Relaxed structures from a DFT study of TiF4 adsorbed on bare Co(0001)

They can include metastable forms and reference structures, such as a clean host or a free molecule. Learned potentials proposed many of the starting structures, and made any amorphous part.

A slab (64 Co, 4 F and 1 Ti atoms, net moment 115.3 μB), relaxed in r2SCAN+rVV10 with the first 32 atoms held:
69
Lattice="9.8533 0 0 -4.9267 8.5332 0 0 0 23" pbc="T T F"
Co 0 1.422 5
Co 2.463 1.422 5
Co 4.927 1.422 5
Co 7.39 1.422 5
Co -1.232 3.555 5
Co 1.232 3.555 5
Co 3.695 3.555 5
Co 6.158 3.555 5
Co -2.463 5.689 5
Co 0 5.689 5
Co 2.463 5.689 5
Co 4.927 5.689 5
Co -3.695 7.822 5
Co -1.232 7.822 5
Co 1.232 7.822 5
Co 3.695 7.822 5
Co 1.232 0.711 7.001
Co 3.695 0.711 7.001
Co 6.158 0.711 7.001
Co 8.622 0.711 7.001
Co 0 2.844 7.001
Co 2.463 2.844 7.001
Co 4.927 2.844 7.001
Co 7.39 2.844 7.001
Co -1.232 4.978 7.001
Co 1.232 4.978 7.001
Co 3.695 4.978 7.001
Co 6.158 4.978 7.001
Co -2.463 7.111 7.001
Co 0 7.111 7.001
Co 2.463 7.111 7.001
Co 4.927 7.111 7.001
Co -1.27 3.579 9.04
Co 2.418 5.715 9.044
Co 4.886 5.711 9.049
Co -1.274 7.829 9.018
Co -0.048 1.444 9.051
Co 7.339 1.435 9.081
Co 2.412 1.472 9.063
Co 4.91 1.456 9.089
Co 1.203 3.572 9.089
Co 3.646 3.561 9.096
Co 6.113 3.581 9.061
Co -2.502 5.709 9.059
Co -0.035 5.71 9.052
Co -3.731 7.847 9.057
Co 3.655 7.843 9.053
Co 1.186 7.867 9.089
Co 3.642 0.692 10.918
Co 1.192 0.712 10.979
Co 8.59 0.725 10.977
Co -0.049 2.857 10.974
Co 4.922 2.919 11.03
Co 7.373 2.863 10.96
Co -1.26 4.994 10.976
Co 1.195 5.002 10.978
Co 3.654 5.021 10.964
Co 6.137 5.029 10.969
Co -2.489 7.143 10.991
Co -0.058 7.123 10.971
Co 2.432 7.124 10.97
Co 4.896 7.136 10.977
Co 6.118 0.705 11.143
Co 2.411 2.844 11.127
F 4.976 3.002 13.092
F 5.746 0.59 13.156
Ti 4.002 1.385 13.174
F 2.483 2.548 13.16
F 3.346 0.281 14.388

A slab (64 Co, 4 F and 1 Ti atoms, net moment 115.5 μB), relaxed in r2SCAN+rVV10 with the first 32 atoms held:
69
Lattice="9.8533 0 0 -4.9267 8.5332 0 0 0 23" pbc="T T F"
Co 0 1.422 5
Co 2.463 1.422 5
Co 4.927 1.422 5
Co 7.39 1.422 5
Co -1.232 3.555 5
Co 1.232 3.555 5
Co 3.695 3.555 5
Co 6.158 3.555 5
Co -2.463 5.689 5
Co 0 5.689 5
Co 2.463 5.689 5
Co 4.927 5.689 5
Co -3.695 7.822 5
Co -1.232 7.822 5
Co 1.232 7.822 5
Co 3.695 7.822 5
Co 1.232 0.711 7.001
Co 3.695 0.711 7.001
Co 6.158 0.711 7.001
Co 8.622 0.711 7.001
Co 0 2.844 7.001
Co 2.463 2.844 7.001
Co 4.927 2.844 7.001
Co 7.39 2.844 7.001
Co -1.232 4.978 7.001
Co 1.232 4.978 7.001
Co 3.695 4.978 7.001
Co 6.158 4.978 7.001
Co -2.463 7.111 7.001
Co 0 7.111 7.001
Co 2.463 7.111 7.001
Co 4.927 7.111 7.001
Co 7.347 1.449 9.049
Co -1.274 3.58 9.049
Co 6.115 3.58 9.048
Co -2.506 5.714 9.048
Co -0.045 5.713 9.049
Co 4.886 5.712 9.048
Co -0.033 1.441 9.07
Co 2.421 1.447 9.127
Co 4.872 1.441 9.074
Co 1.199 3.575 9.069
Co 3.642 3.574 9.07
Co 2.42 5.717 9.051
Co 1.189 7.846 9.053
Co 3.65 7.845 9.051
Co -3.738 7.859 9.071
Co -1.276 7.86 9.074
Co 6.14 0.732 10.967
Co 8.569 0.731 10.967
Co -0.054 2.876 10.959
Co 4.908 2.877 10.96
Co 7.354 2.869 10.978
Co -1.271 4.997 10.978
Co 1.188 5.013 10.967
Co 3.667 5.014 10.968
Co 6.126 4.997 10.978
Co -2.501 7.11 10.96
Co -0.027 7.117 10.967
Co 2.427 7.132 10.978
Co 4.881 7.117 10.968
Co 1.164 0.714 11.079
Co 3.69 0.714 11.085
Co 2.427 2.902 11.076
F 3.987 0.545 13.299
F 0.874 0.561 13.317
F 2.419 3.224 13.325
Ti 2.433 1.436 13.559
F 2.459 1.409 15.323

A slab (64 Co, 4 F and 1 Ti atoms, net moment 103.4 μB), relaxed in rev-vdW-DF2 with the first 32 atoms held:
69
Lattice="9.8918 0 0 -4.9459 8.5665 0 0 0 23.0897" pbc="T T F"
Co 0 1.428 5.019
Co 2.473 1.428 5.019
Co 4.946 1.428 5.019
Co 7.419 1.428 5.019
Co -1.237 3.569 5.019
Co 1.237 3.569 5.019
Co 3.709 3.569 5.019
Co 6.182 3.569 5.019
Co -2.473 5.711 5.019
Co 0 5.711 5.019
Co 2.473 5.711 5.019
Co 4.946 5.711 5.019
Co -3.709 7.853 5.019
Co -1.237 7.853 5.019
Co 1.237 7.853 5.019
Co 3.709 7.853 5.019
Co 1.237 0.714 7.028
Co 3.709 0.714 7.028
Co 6.182 0.714 7.028
Co 8.656 0.714 7.028
Co 0 2.855 7.028
Co 2.473 2.855 7.028
Co 4.946 2.855 7.028
Co 7.419 2.855 7.028
Co -1.237 4.997 7.028
Co 1.237 4.997 7.028
Co 3.709 4.997 7.028
Co 6.182 4.997 7.028
Co -2.473 7.139 7.028
Co 0 7.139 7.028
Co 2.473 7.139 7.028
Co 4.946 7.139 7.028
Co -1.228 7.837 9.026
Co 0.002 1.423 9.062
Co 2.477 1.444 9.063
Co 4.969 1.434 9.095
Co 7.414 1.412 9.083
Co 3.711 3.55 9.094
Co -1.226 3.565 9.057
Co 1.258 3.561 9.086
Co 6.186 3.566 9.063
Co -2.465 5.706 9.064
Co 0.012 5.701 9.063
Co 2.478 5.707 9.06
Co 4.952 5.705 9.059
Co -3.699 7.848 9.063
Co 3.717 7.848 9.063
Co 1.241 7.864 9.082
Co 1.235 0.693 10.998
Co 3.688 0.667 10.954
Co 8.668 0.705 11.004
Co -0.009 2.85 10.997
Co 4.982 2.911 11.044
Co 7.447 2.86 10.989
Co -1.23 4.994 11.005
Co 1.236 5.003 11.003
Co 3.705 5.021 10.991
Co 6.203 5.026 10.991
Co -2.463 7.144 11.01
Co -0.015 7.123 10.992
Co 2.482 7.129 10.996
Co 4.954 7.138 11.004
Co 6.185 0.689 11.12
Co 2.457 2.837 11.11
F 5.026 2.989 13.116
F 5.828 0.564 13.154
Ti 4.065 1.35 13.188
F 2.518 2.499 13.154
F 3.413 0.232 14.409

A slab (64 Co, 4 F and 1 Ti atoms, net moment 105.3 μB), relaxed in vdW-DF2 with the first 32 atoms held:
69
Lattice="10.2031 0 0 -5.1016 8.8362 0 0 0 23.8165" pbc="T T F"
Co 0 1.472 5.178
Co 2.55 1.472 5.178
Co 5.102 1.472 5.178
Co 7.652 1.472 5.178
Co -1.276 3.681 5.178
Co 1.276 3.681 5.178
Co 3.826 3.681 5.178
Co 6.377 3.681 5.178
Co -2.55 5.891 5.178
Co 0 5.891 5.178
Co 2.55 5.891 5.178
Co 5.102 5.891 5.178
Co -3.826 8.1 5.178
Co -1.276 8.1 5.178
Co 1.276 8.1 5.178
Co 3.826 8.1 5.178
Co 1.276 0.736 7.25
Co 3.826 0.736 7.25
Co 6.377 0.736 7.25
Co 8.928 0.736 7.25
Co 0 2.945 7.25
Co 2.55 2.945 7.25
Co 5.102 2.945 7.25
Co 7.652 2.945 7.25
Co -1.276 5.155 7.25
Co 1.276 5.155 7.25
Co 3.826 5.155 7.25
Co 6.377 5.155 7.25
Co -2.55 7.363 7.25
Co 0 7.363 7.25
Co 2.55 7.363 7.25
Co 5.102 7.363 7.25
Co 0.007 1.467 9.347
Co -1.26 3.675 9.34
Co 0.016 5.877 9.348
Co 2.559 5.884 9.345
Co 5.113 5.881 9.346
Co -3.811 8.091 9.349
Co -1.262 8.086 9.317
Co 2.565 1.485 9.361
Co 5.127 1.475 9.399
Co 7.651 1.453 9.372
Co 1.303 3.67 9.376
Co 3.832 3.658 9.387
Co 6.384 3.675 9.352
Co -2.537 5.883 9.35
Co 1.285 8.11 9.37
Co 3.839 8.092 9.351
Co 1.271 0.707 11.337
Co 3.807 0.687 11.333
Co 8.946 0.724 11.348
Co -0.01 2.937 11.34
Co 7.689 2.948 11.329
Co -1.265 5.149 11.349
Co 1.278 5.159 11.347
Co 3.826 5.181 11.332
Co 6.405 5.187 11.335
Co -0.012 7.34 11.329
Co 2.567 7.348 11.339
Co 5.114 7.359 11.349
Co 5.147 3.009 11.39
Co -2.535 7.368 11.352
Co 6.393 0.702 11.464
Co 2.53 2.927 11.453
F 5.967 0.574 13.571
F 2.624 2.533 13.571
F 5.183 3.067 13.564
Ti 4.214 1.416 13.664
F 3.55 0.283 14.906

The free adsorbate (4 F and 1 Ti atoms), relaxed in rev-vdW-DF2:
5
pbc="F F F"
Ti 0 0 0
F -1.689 -0.44 0.218
F 0.636 0.645 1.507
F 0.13 1.219 -1.261
F 0.922 -1.424 -0.464

The free adsorbate (4 F and 1 Ti atoms), relaxed in vdW-DF2:
5
pbc="F F F"
Ti 0 0 0
F -1.711 -0.446 0.221
F 0.645 0.654 1.527
F 0.132 1.235 -1.278
F 0.935 -1.443 -0.47
